Relaxed structures from a DFT study of the Σ79 (10 7 3)[-111] symmetric tilt grain boundary in bcc W

They can include metastable forms and reference structures, such as a clean host or a free molecule. Learned potentials proposed many of the starting structures, and made any amorphous part.

One form of the boundary (W146), relaxed in r2SCAN:
146
Lattice="2.7444 0 0 -0.9148 22.9979 0 0 0 37.4513" pbc="T T T"
W 0.235 6.041 0.012
W 0.235 22.19 0.264
W 1.135 15.364 0.515
W 2.058 8.508 0.755
W 0.236 1.678 1.022
W 0.223 17.825 1.282
W 1.134 10.987 1.483
W 2.068 4.164 1.793
W -0.689 20.293 2.044
W 0.216 13.482 2.261
W 1.161 6.622 2.54
W 1.158 22.768 2.761
W 2.051 15.949 3.057
W 0.238 9.083 3.269
W 1.161 2.278 3.527
W 1.132 18.397 3.816
W 2.029 11.57 3.953
W 0.252 4.771 4.358
W 0.223 20.87 4.587
W 1.122 14.079 4.797
W 2.103 7.192 5.066
W 0.254 0.343 5.203
W 0.269 16.513 5.647
W 1.18 9.681 5.778
W 2.076 2.91 6.027
W 1.931 18.931 6.308
W 0.08 12.099 6.355
W 1.2 5.31 7.041
W 1.145 21.456 7.144
W 2.152 14.735 7.417
W 1.261 0.987 7.537
W 0.386 7.883 7.489
W 0.803 12.485 8.683
W -0.071 19.382 8.732
W 2.609 3.236 8.804
W 1.602 9.957 9.076
W 0.742 16.809 9.179
W 0.537 0.6 9.866
W 2.389 7.432 9.912
W 1.619 14.409 10.194
W 0.723 21.18 10.443
W 0.727 5.014 10.574
W -0.204 11.842 11.017
W 1.646 18.691 11.154
W 1.58 2.58 11.423
W 0.681 9.371 11.633
W -0.206 16.27 11.862
W 2.486 0.071 12.267
W 1.589 6.898 12.404
W 0.704 13.777 12.693
W -0.219 20.582 12.951
W 2.508 4.45 13.163
W 1.615 11.269 13.459
W 0.704 18.121 13.681
W 0.674 1.983 13.959
W -0.232 8.794 14.176
W 1.611 15.663 14.428
W 0.677 22.486 14.737
W 0.68 6.326 14.938
W -0.221 13.176 15.198
W 1.601 20.007 15.466
W 1.593 3.865 15.705
W 0.692 10.691 15.956
W -0.223 17.54 16.208
W 2.508 1.392 16.478
W 1.604 8.216 16.708
W 0.689 15.073 16.961
W -0.233 21.905 17.237
W -0.229 5.749 17.473
W 1.606 12.592 17.709
W 0.683 19.424 17.985
W 0.683 3.283 18.238
W -0.221 10.107 18.468
W 1.595 16.957 18.738
W 1.595 0.808 18.99
W 0.694 7.634 19.241
W -0.229 14.49 19.48
W 1.594 21.32 19.748
W 1.607 5.173 20.008
W 0.695 12.011 20.209
W -0.238 18.834 20.518
W 2.519 2.705 20.769
W 1.613 9.516 20.987
W 0.668 16.375 21.265
W 0.672 0.23 21.487
W -0.221 7.049 21.783
W 1.591 13.915 21.995
W 0.669 20.72 22.252
W 0.698 4.601 22.542
W -0.199 11.428 22.679
W 1.578 18.227 23.084
W 1.606 2.128 23.312
W 0.707 8.919 23.523
W -0.274 15.806 23.792
W 1.576 22.654 23.928
W 1.56 6.485 24.372
W 0.649 13.317 24.503
W -0.246 20.088 24.752
W -0.102 4.067 25.034
W 1.75 10.899 25.08
W 0.63 17.687 25.767
W 0.685 1.542 25.87
W -0.322 8.263 26.142
W 1.443 15.115 26.214
W 0.569 22.011 26.263
W 1.026 10.512 27.409
W 1.901 3.616 27.457
W -0.78 19.762 27.529
W 0.228 13.041 27.802
W 1.087 6.189 27.905
W -0.559 15.566 28.638
W 1.293 22.398 28.591
W 0.211 8.589 28.919
W 1.107 1.818 29.168
W 1.103 17.984 29.299
W 2.033 11.155 29.743
W 0.184 4.307 29.88
W 0.25 20.418 30.148
W 1.149 13.627 30.359
W 2.035 6.728 30.587
W -0.657 22.927 30.993
W 0.24 16.1 31.129
W 1.126 9.221 31.419
W 2.049 2.416 31.677
W -0.679 18.548 31.889
W 0.215 11.729 32.184
W 1.126 4.877 32.406
W 1.156 21.015 32.685
W 2.061 14.204 32.902
W 0.219 7.335 33.153
W 1.153 0.512 33.463
W 1.15 16.672 33.663
W 2.051 9.821 33.923
W 0.229 2.991 34.191
W 0.237 19.133 34.431
W 1.137 12.307 34.682
W 2.052 5.458 34.934
W -0.678 21.606 35.203
W 0.226 14.782 35.434
W 1.14 7.925 35.686
W 2.063 1.093 35.962
W -0.686 17.248 36.199
W 0.224 10.406 36.435
W 1.147 3.574 36.711
W 1.146 19.715 36.963
W 2.05 12.891 37.194

One form of the boundary (W146), relaxed in r2SCAN:
146
Lattice="2.7444 0 0 -0.9148 22.9979 0 0 0 37.4513" pbc="T T T"
W 1.139 21.905 0.23
W 2.062 15.073 0.506
W 0.232 8.216 0.759
W 1.136 1.392 0.989
W 1.15 17.54 1.258
W 2.064 10.691 1.511
W 0.221 3.865 1.761
W 0.229 20.007 2.001
W 1.151 13.177 2.269
W 2.052 6.326 2.529
W -0.695 22.486 2.73
W 0.238 15.663 3.039
W 1.14 8.794 3.29
W 2.046 1.983 3.507
W -0.668 18.121 3.786
W 0.243 11.269 4.008
W 1.136 4.45 4.303
W 1.153 20.582 4.516
W 2.076 13.777 4.773
W 0.217 6.898 5.063
W 1.114 0.071 5.199
W 1.166 16.27 5.605
W 2.053 9.371 5.833
W 0.208 2.58 6.044
W 0.274 18.691 6.313
W 1.168 11.842 6.449
W 2.099 5.014 6.893
W -0.649 21.18 7.024
W 0.246 14.409 7.273
W 1.909 0.6 7.601
W 1.016 7.432 7.555
W -0.63 16.809 8.288
W 0.23 9.957 8.39
W 1.236 3.236 8.663
W 1.301 19.382 8.735
W 2.176 12.485 8.783
W 2.633 0.986 9.93
W 1.759 7.883 9.978
W 0.779 14.735 10.05
W -0.228 21.456 10.323
W -0.173 5.31 10.425
W 1.452 12.099 11.112
W 0.559 18.931 11.159
W 0.704 2.91 11.44
W -0.192 9.681 11.689
W 1.641 16.513 11.82
W 1.626 0.343 12.264
W 0.731 7.192 12.401
W -0.25 14.079 12.669
W 1.595 20.87 12.88
W 1.624 4.771 13.108
W 0.657 11.57 13.514
W -0.24 18.397 13.65
W 2.533 2.278 13.94
W 1.611 9.083 14.197
W 0.679 15.949 14.41
W -0.215 22.768 14.705
W -0.211 6.622 14.927
W 1.588 13.482 15.206
W 0.683 20.293 15.423
W 0.696 4.164 15.674
W -0.238 10.987 15.983
W 1.595 17.825 16.184
W 1.608 1.678 16.444
W 0.686 8.508 16.712
W -0.237 15.364 16.952
W 1.607 22.19 17.203
W 1.607 6.041 17.455
W 0.678 12.891 17.724
W -0.226 19.715 17.955
W 2.519 3.574 18.207
W 1.596 10.406 18.483
W 0.686 17.248 18.719
W 0.691 1.093 18.956
W -0.232 7.925 19.232
W 1.598 14.782 19.484
W 0.694 21.606 19.715
W 0.68 5.458 19.984
W -0.235 12.307 20.236
W 1.609 19.133 20.487
W 1.601 2.991 20.727
W 0.679 9.821 20.995
W -0.223 16.672 21.255
W 2.525 0.512 21.455
W 1.591 7.335 21.765
W 0.689 14.204 22.016
W -0.216 21.015 22.233
W 2.498 4.877 22.512
W 1.587 11.729 22.733
W 0.694 18.548 23.029
W 0.676 2.416 23.241
W -0.246 9.221 23.499
W 1.613 16.1 23.789
W 0.716 22.927 23.925
W 0.663 6.728 24.331
W -0.223 13.627 24.559
W 1.622 20.418 24.77
W 1.556 4.307 25.038
W 0.661 11.155 25.175
W -0.269 17.984 25.619
W 2.479 1.818 25.75
W 1.583 8.589 25.999
W 0.813 15.566 26.28
W -0.08 22.398 26.327
W 2.46 6.189 27.013
W 1.6 13.041 27.116
W 0.593 19.762 27.389
W 0.528 3.616 27.461
W -0.346 10.512 27.509
W 0.071 15.115 28.704
W -0.803 22.011 28.655
W 1.051 8.263 28.776
W 2.057 1.542 29.048
W 2.002 17.688 29.151
W 0.378 10.899 29.838
W 1.271 4.067 29.884
W 1.126 20.088 30.166
W 2.022 13.317 30.415
W 0.188 6.485 30.546
W 0.204 22.654 30.99
W 1.099 15.806 31.126
W 2.079 8.919 31.395
W 0.234 2.128 31.606
W 0.206 18.227 31.834
W 1.173 11.428 32.239
W 2.07 4.601 32.376
W -0.704 20.72 32.666
W 0.219 13.915 32.923
W 1.151 7.049 33.135
W 2.044 0.23 33.431
W 2.04 16.375 33.653
W 0.241 9.516 33.931
W 1.147 2.705 34.149
W 1.134 18.834 34.4
W 2.068 12.011 34.709
W 0.235 5.173 34.91
W 0.221 21.32 35.17
W 1.144 14.49 35.438
W 2.066 7.634 35.677
W 0.223 0.808 35.928
W 0.223 16.957 36.18
W 1.151 10.107 36.45
W 2.055 3.283 36.68
W -0.689 19.424 36.933
W 0.233 12.592 37.209
W 1.144 5.749 37.445

One form of the boundary (W148), relaxed in r2SCAN:
148
Lattice="2.7444 0 0 -0.9148 22.9979 0 0 0 37.9505" pbc="T T T"
W 1.707 10.382 0.063
W -0.098 3.541 0.359
W -0.09 19.699 0.462
W 0.795 12.853 0.756
W 1.726 6.01 1.141
W 1.742 22.179 1.273
W -0.109 15.325 1.455
W 0.795 8.476 1.877
W 1.742 1.657 2.091
W 1.732 17.806 2.2
W -0.127 10.945 2.566
W 0.819 4.133 2.913
W 0.829 20.298 2.997
W 1.702 13.425 3.262
W -0.101 6.586 3.679
W -0.079 22.767 3.804
W 0.809 15.899 3.939
W 1.712 9.045 4.398
W -0.079 2.249 4.627
W -0.09 18.403 4.687
W 0.764 11.525 5.054
W 1.742 4.727 5.497
W 1.757 20.891 5.548
W -0.147 14.007 5.781
W 0.823 7.148 6.223
W 1.757 0.312 6.305
W 1.721 16.475 6.363
W -0.114 9.647 6.914
W 0.837 2.847 7.162
W 0.843 19.021 7.17
W 1.528 12.064 7.507
W -0.044 5.248 8.212
W -0.027 21.365 8.247
W 0.757 14.623 8.321
W -0.033 0.913 8.693
W 1.791 7.868 8.656
W -0.048 17.137 8.688
W 2.171 12.581 9.894
W 1.023 3.149 10.014
W 1.025 19.314 10.002
W 0.177 10.009 10.246
W 1.827 0.615 11.047
W 1.849 16.784 11.005
W 0.945 7.474 11.085
W 0.19 14.383 11.579
W 1.947 5.034 11.731
W -0.803 21.192 11.677
W 1.101 11.858 12.255
W 0.083 2.593 12.621
W 0.09 18.757 12.568
W 1.963 9.398 12.836
W 1.016 16.253 13.398
W 0.985 0.093 13.48
W 0.103 6.921 13.582
W 1.973 13.755 14.052
W 1.006 4.475 14.342
W 1.005 20.639 14.261
W 0.145 11.275 14.724
W 1.929 18.165 15.084
W 1.913 2.006 15.174
W 1.029 8.813 15.39
W 0.116 15.665 15.852
W -0.832 22.523 15.996
W 1.928 6.349 16.128
W 1.039 13.18 16.541
W 0.095 20.051 16.8
W 0.088 3.889 16.901
W 1.954 10.708 17.223
W 1.02 17.571 17.591
W 1.005 1.416 17.713
W 0.11 8.245 17.918
W 1.945 15.091 18.343
W 1.005 21.936 18.524
W 1.014 5.775 18.657
W 0.123 12.616 19.038
W 1.928 19.457 19.334
W 1.919 3.298 19.437
W 1.034 10.145 19.731
W 0.104 16.988 20.116
W 0.088 0.819 20.248
W 1.939 7.673 20.43
W 1.034 14.522 20.852
W 0.088 21.34 21.067
W 0.098 5.192 21.175
W 1.956 12.053 21.541
W 1.011 18.865 21.888
W 1 2.7 21.972
W 0.128 9.573 22.237
W 1.931 16.412 22.654
W 1.908 0.231 22.78
W 1.021 7.099 22.914
W 0.117 13.953 23.374
W 1.909 20.749 23.602
W 1.919 4.595 23.663
W 1.065 11.473 24.029
W 0.073 2.107 24.524
W 0.087 18.271 24.472
W 1.977 8.991 24.757
W 1.006 15.85 25.199
W 0.109 6.523 25.338
W 0.073 22.686 25.281
W 1.944 13.351 25.889
W 0.987 3.977 26.145
W 0.992 20.151 26.138
W 0.301 10.934 26.482
W 1.856 1.633 27.222
W 1.874 17.75 27.188
W 1.072 8.375 27.296
W 0.039 15.129 27.631
W 1.878 5.861 27.663
W 1.863 22.085 27.668
W -0.342 10.417 28.869
W 0.805 3.684 28.977
W 0.807 19.849 28.989
W 1.652 12.989 29.221
W -0.019 6.214 29.981
W 0.002 22.383 30.022
W 0.885 15.524 30.06
W 1.639 8.615 30.555
W 2.633 1.806 30.652
W -0.118 17.963 30.707
W 0.729 11.14 31.231
W 1.739 4.241 31.543
W 1.747 20.404 31.596
W -0.134 13.6 31.811
W 0.813 6.745 32.373
W 0.845 22.905 32.456
W 1.727 16.077 32.557
W -0.144 9.243 33.028
W 0.825 2.359 33.237
W 0.823 18.523 33.318
W 1.684 11.723 33.699
W -0.099 4.833 34.059
W -0.084 20.992 34.149
W 0.801 14.185 34.365
W 1.713 7.333 34.827
W 2.661 0.475 34.971
W -0.099 16.649 35.103
W 0.791 9.818 35.516
W 1.735 2.947 35.775
W 1.742 19.108 35.876
W -0.124 12.29 36.198
W 0.81 5.427 36.566
W 0.825 21.582 36.688
W 1.719 14.753 36.893
W -0.115 7.907 37.318
W 0.824 1.062 37.5
W 0.816 17.223 37.632

One form of the boundary (W146), relaxed in r2SCAN:
146
Lattice="2.7444 0 0 -0.9148 22.9979 0 0 0 37.4154" pbc="T T T"
W 1.453 19.346 0.009
W -0.382 12.518 0.265
W 0.529 5.662 0.518
W 0.533 21.821 0.772
W 1.449 14.999 1.013
W 2.361 8.132 1.273
W 0.532 1.303 1.527
W 0.534 17.466 1.781
W 1.449 10.612 2.02
W 2.364 3.781 2.291
W -0.385 19.931 2.544
W 0.53 13.102 2.772
W 1.454 6.245 3.046
W 1.451 22.402 3.285
W -0.389 15.585 3.548
W 0.542 8.71 3.791
W 1.46 1.893 4.033
W 1.437 18.046 4.317
W -0.378 11.191 4.506
W 0.536 4.377 4.834
W 0.529 20.513 5.088
W 1.439 13.691 5.278
W 2.381 6.816 5.575
W -0.384 22.98 5.761
W 0.514 16.164 6.103
W 1.478 9.281 6.301
W 2.375 2.496 6.529
W -0.422 18.604 6.841
W 0.523 11.761 6.957
W 1.45 4.938 7.451
W 1.447 21.103 7.651
W -0.397 14.278 7.793
W 0.58 7.381 8.054
W 1.437 0.589 8.16
W 1.442 16.677 8.737
W -0.266 9.877 8.84
W 2.288 3.18 9.29
W 1.374 12.304 9.33
W 0.409 19.119 9.278
W 0.348 0.945 10.442
W 0.557 14.684 10.416
W 1.889 7.877 10.465
W 0.433 21.502 10.801
W 0.351 5.324 10.904
W -0.456 12.295 11.657
W 1.364 19.064 11.684
W 1.286 2.94 11.936
W 0.379 9.788 12.126
W -0.449 16.557 12.24
W 2.191 0.403 12.782
W 1.193 7.263 12.894
W 0.418 14.177 13.237
W -0.501 20.942 13.416
W 2.178 4.825 13.599
W 1.311 11.646 14.027
W 0.417 18.468 14.161
W 0.372 2.353 14.447
W 2.196 9.177 14.665
W 1.321 16.048 14.907
W 0.382 22.846 15.224
W 0.358 6.701 15.407
W -0.515 13.563 15.732
W 1.31 20.369 15.941
W 1.282 4.241 16.171
W 0.388 11.064 16.477
W -0.516 17.913 16.695
W 2.206 1.759 16.96
W 1.288 8.585 17.193
W 0.391 15.453 17.456
W -0.531 22.272 17.719
W 2.205 6.118 17.947
W 1.301 12.968 18.222
W 0.386 19.798 18.468
W 0.376 3.652 18.717
W 2.212 10.48 18.973
W 1.301 17.336 19.226
W 1.296 1.177 19.479
W 0.381 7.999 19.721
W -0.532 14.866 19.981
W 1.298 21.695 20.234
W 1.296 5.532 20.489
W 0.38 12.386 20.727
W -0.534 19.216 20.999
W 2.215 3.066 21.251
W 1.299 9.896 21.48
W 0.376 16.753 21.753
W 0.378 0.596 21.993
W 2.219 7.413 22.255
W 1.288 14.287 22.499
W 0.37 21.105 22.74
W 0.393 4.952 23.024
W 2.207 11.807 23.213
W 1.294 18.621 23.541
W 1.301 2.485 23.795
W 0.39 9.306 23.985
W -0.552 16.182 24.283
W 2.213 0.018 24.469
W 1.316 6.834 24.81
W 0.351 13.717 25.009
W -0.545 20.502 25.237
W 2.252 4.393 25.549
W 1.307 11.237 25.664
W 0.38 18.06 26.159
W 0.383 1.895 26.359
W 2.227 8.72 26.501
W 1.25 15.617 26.761
W 0.393 22.409 26.868
W 0.388 6.321 27.445
W 2.096 13.121 27.548
W 1.42 3.879 27.985
W 0.455 10.694 28.038
W -0.459 19.818 27.998
W 1.273 8.314 29.123
W 1.482 22.053 29.15
W -0.06 15.121 29.172
W 1.397 1.496 29.508
W 1.478 17.674 29.611
W 0.465 3.934 30.392
W 2.286 10.703 30.364
W 0.543 20.058 30.644
W 1.451 13.21 30.833
W 2.279 6.44 30.948
W -0.361 22.595 31.489
W 0.636 15.735 31.601
W 1.411 8.821 31.944
W 2.331 2.056 32.124
W -0.348 18.173 32.306
W 0.518 11.352 32.735
W 1.413 4.53 32.869
W 1.458 20.645 33.155
W -0.367 13.821 33.373
W 0.508 6.95 33.615
W 1.447 0.152 33.931
W 1.471 16.297 34.115
W 2.345 9.435 34.44
W 0.52 2.629 34.649
W 0.547 18.757 34.879
W 1.442 11.934 35.185
W 2.346 5.085 35.403
W -0.377 21.239 35.668
W 0.541 14.413 35.901
W 1.438 7.545 36.163
W 2.361 0.726 36.427
W -0.375 16.88 36.654
W 0.529 10.03 36.93
W 1.443 3.2 37.175

The cleaved cell (W146), relaxed in r2SCAN:
146
Lattice="2.7444 0 0 -0.9148 22.9979 0 0 0 50.4513" pbc="T T F"
W -0.348 14.84 6.234
W 0.607 12.417 6.902
W -0.327 19.246 7.203
W 1.594 9.99 7.626
W 0.637 16.814 7.776
W 0.605 0.628 8.191
W -0.233 7.544 8.368
W 1.576 14.333 8.575
W 0.658 21.199 8.766
W 0.68 5.071 9.112
W -0.256 11.863 9.325
W 1.606 18.716 9.547
W 1.622 2.595 9.739
W 0.675 9.391 10.075
W -0.235 16.247 10.307
W 2.536 0.1 10.537
W 1.6 6.927 10.81
W 0.666 13.766 11.105
W -0.227 20.619 11.297
W 2.543 4.455 11.548
W 1.584 11.289 11.849
W 0.669 18.136 12.093
W 0.702 1.991 12.289
W -0.234 8.812 12.598
W 1.577 15.665 12.843
W 0.677 22.511 13.083
W 0.685 6.337 13.337
W -0.239 13.187 13.603
W 1.581 20.037 13.835
W 1.606 3.87 14.086
W 0.68 10.71 14.356
W -0.237 17.563 14.6
W 2.509 1.407 14.832
W 1.606 8.23 15.112
W 0.674 15.089 15.356
W -0.235 21.928 15.591
W -0.224 5.762 15.861
W 1.594 12.606 16.113
W 0.671 19.448 16.356
W 0.691 3.294 16.614
W -0.227 10.119 16.874
W 1.583 16.976 17.13
W 1.594 0.823 17.352
W 0.694 7.643 17.641
W -0.242 14.505 17.879
W 1.585 21.339 18.119
W 1.61 5.181 18.395
W 0.69 12.024 18.613
W -0.252 18.854 18.897
W 2.519 2.716 19.148
W 1.614 9.53 19.39
W 0.66 16.393 19.658
W 0.666 0.243 19.86
W -0.216 7.061 20.18
W 1.585 13.931 20.394
W 0.66 20.738 20.628
W 0.703 4.611 20.929
W -0.201 11.441 21.082
W 1.57 18.244 21.465
W 1.608 2.139 21.692
W 0.71 8.93 21.926
W -0.281 15.827 22.187
W 1.57 22.669 22.303
W 1.566 6.49 22.765
W 0.648 13.333 22.907
W -0.259 20.101 23.13
W -0.098 4.074 23.42
W 1.752 10.916 23.487
W 0.61 17.709 24.154
W 0.684 1.549 24.25
W -0.31 8.272 24.537
W 1.441 15.135 24.611
W 0.558 22.022 24.64
W 1.901 3.614 25.843
W 1.03 10.51 25.813
W -0.726 19.779 25.926
W 0.241 13.038 26.189
W 1.085 6.187 26.293
W -0.54 15.553 27.035
W 1.3 22.386 26.972
W 0.216 8.581 27.316
W 1.114 1.806 27.544
W 1.136 17.971 27.683
W 2.042 11.151 28.145
W 0.188 4.304 28.265
W 0.27 20.405 28.534
W 1.166 13.616 28.756
W 2.043 6.722 28.981
W -0.645 22.916 29.374
W 0.265 16.089 29.523
W 1.134 9.217 29.819
W 2.056 2.409 30.058
W -0.654 18.535 30.273
W 0.225 11.72 30.589
W 1.132 4.871 30.792
W 1.173 21.005 31.066
W 2.079 14.191 31.302
W 0.221 7.332 31.551
W 1.162 0.502 31.841
W 1.17 16.655 32.057
W 2.059 9.816 32.33
W 0.231 2.983 32.572
W 0.254 19.117 32.813
W 1.154 12.297 33.097
W 2.056 5.453 33.32
W -0.668 21.594 33.58
W 0.251 14.768 33.837
W 1.144 7.925 34.093
W 2.067 1.084 34.34
W -0.664 17.235 34.591
W 0.239 10.405 34.858
W 1.147 3.566 35.095
W 1.166 19.704 35.341
W 2.069 12.88 35.618
W 0.237 6.04 35.85
W 0.239 22.185 36.097
W 1.166 15.344 36.365
W 2.055 8.513 36.615
W 0.235 1.663 36.849
W 0.245 17.811 37.115
W 1.151 10.987 37.367
W 2.051 4.142 37.608
W -0.674 20.286 37.855
W 0.262 13.465 38.162
W 1.143 6.613 38.357
W 1.144 22.763 38.603
W 2.103 15.929 38.904
W 0.248 9.095 39.153
W 1.141 2.242 39.347
W 1.16 18.4 39.642
W 2.096 11.573 39.913
W 0.24 4.723 40.144
W 0.235 20.865 40.378
W 1.182 14.069 40.712
W 2.081 7.192 40.904
W 0.219 0.339 41.127
W 0.24 16.544 41.339
W 1.133 9.674 41.684
W 2.05 2.809 41.876
W -0.673 19.018 42.084
W 0.165 12.101 42.26
W 1.112 5.29 42.675
W 1.154 21.464 42.826
W 0.148 7.723 43.247
W 1.082 0.893 43.55
W 0.126 3.316 44.217

The cleaved cell (W146), relaxed in r2SCAN:
146
Lattice="2.7444 0 0 -0.9148 22.9979 0 0 0 50.4513" pbc="T T F"
W 0.613 12.349 6.972
W -0.319 19.213 7.219
W 2.421 3.07 7.474
W 1.549 9.95 7.641
W 0.634 16.79 7.884
W 0.632 0.64 8.137
W -0.226 7.503 8.37
W 1.628 14.338 8.504
W 0.708 21.189 8.759
W 0.7 5.043 9.01
W -0.226 11.852 9.317
W 1.605 18.7 9.557
W 1.605 2.547 9.808
W 0.686 9.377 10.066
W -0.21 16.22 10.301
W 2.533 0.067 10.554
W 1.632 6.902 10.811
W 0.711 13.752 11.053
W -0.207 20.595 11.307
W 2.54 4.441 11.558
W 1.603 11.273 11.848
W 0.681 18.114 12.092
W 0.683 1.959 12.346
W -0.228 8.789 12.592
W 1.601 15.638 12.838
W 0.684 22.48 13.09
W 0.699 6.319 13.345
W -0.227 13.171 13.589
W 1.6 20.012 13.844
W 1.606 3.857 14.099
W 0.698 10.692 14.348
W -0.224 17.541 14.598
W 2.525 1.383 14.85
W 1.617 8.213 15.105
W 0.692 15.068 15.352
W -0.224 21.907 15.604
W -0.211 5.743 15.87
W 1.611 12.589 16.098
W 0.688 19.425 16.365
W 0.698 3.272 16.624
W -0.212 10.104 16.866
W 1.598 16.955 17.127
W 1.604 0.801 17.371
W 0.705 7.625 17.638
W -0.225 14.484 17.874
W 1.6 21.317 18.128
W 1.623 5.163 18.401
W 0.701 12.006 18.603
W -0.235 18.833 18.902
W 2.53 2.699 19.158
W 1.626 9.512 19.385
W 0.676 16.373 19.655
W 0.683 0.225 19.871
W -0.201 7.044 20.18
W 1.6 13.913 20.391
W 0.678 20.721 20.637
W 0.716 4.597 20.935
W -0.187 11.424 21.071
W 1.587 18.224 21.471
W 1.622 2.122 21.702
W 0.727 8.913 21.918
W -0.267 15.806 22.183
W 1.585 22.653 22.314
W 1.582 6.48 22.771
W 0.661 13.31 22.901
W -0.238 20.083 23.138
W -0.082 4.061 23.423
W 1.763 10.893 23.473
W 0.633 17.688 24.158
W 0.695 1.542 24.271
W -0.293 8.277 24.536
W 1.45 15.118 24.604
W 0.577 22.012 24.644
W 1.909 3.638 25.846
W 1.03 10.532 25.805
W -0.768 19.769 25.91
W 0.234 13.056 26.196
W 1.087 6.208 26.296
W -0.544 15.58 27.027
W 1.309 22.417 26.97
W 0.218 8.605 27.314
W 1.121 1.835 27.549
W 1.118 17.995 27.687
W 2.041 11.173 28.14
W 0.191 4.329 28.269
W 0.267 20.435 28.528
W 1.163 13.643 28.755
W 2.044 6.747 28.983
W -0.643 22.945 29.375
W 0.257 16.117 29.518
W 1.135 9.243 29.817
W 2.06 2.437 30.059
W -0.66 18.567 30.272
W 0.226 11.747 30.583
W 1.135 4.897 30.797
W 1.17 21.034 31.063
W 2.072 14.221 31.296
W 0.224 7.356 31.551
W 1.16 0.531 31.845
W 1.166 16.687 32.051
W 2.058 9.841 32.325
W 0.235 3.008 32.577
W 0.249 19.149 32.812
W 1.148 12.324 33.082
W 2.058 5.479 33.325
W -0.667 21.627 33.583
W 0.242 14.796 33.829
W 1.147 7.95 34.088
W 2.071 1.113 34.352
W -0.667 17.267 34.582
W 0.236 10.433 34.85
W 1.153 3.593 35.1
W 1.162 19.737 35.346
W 2.07 12.907 35.603
W 0.237 6.066 35.855
W 0.243 22.216 36.103
W 1.151 15.381 36.354
W 2.061 8.538 36.608
W 0.234 1.696 36.862
W 0.245 17.843 37.106
W 1.145 11.007 37.363
W 2.062 4.164 37.614
W -0.682 20.314 37.859
W 0.229 13.483 38.107
W 1.142 6.64 38.36
W 1.149 22.798 38.602
W 2.086 15.966 38.894
W 0.254 9.122 39.145
W 1.173 2.279 39.398
W 1.178 18.427 39.641
W 2.08 11.592 39.899
W 0.251 4.746 40.151
W 0.232 20.902 40.385
W 1.151 14.072 40.644
W 2.066 7.227 40.896
W 0.235 0.379 41.134
W 0.246 16.568 41.442
W 1.169 9.715 41.694
W 2.09 2.865 41.947
W -0.68 19.028 42.081
W 0.178 12.165 42.316
W 1.096 5.317 42.568
W 1.096 21.475 42.81
W 1.968 14.595 42.978
W 0.143 7.739 43.233
W 1.074 0.877 43.479
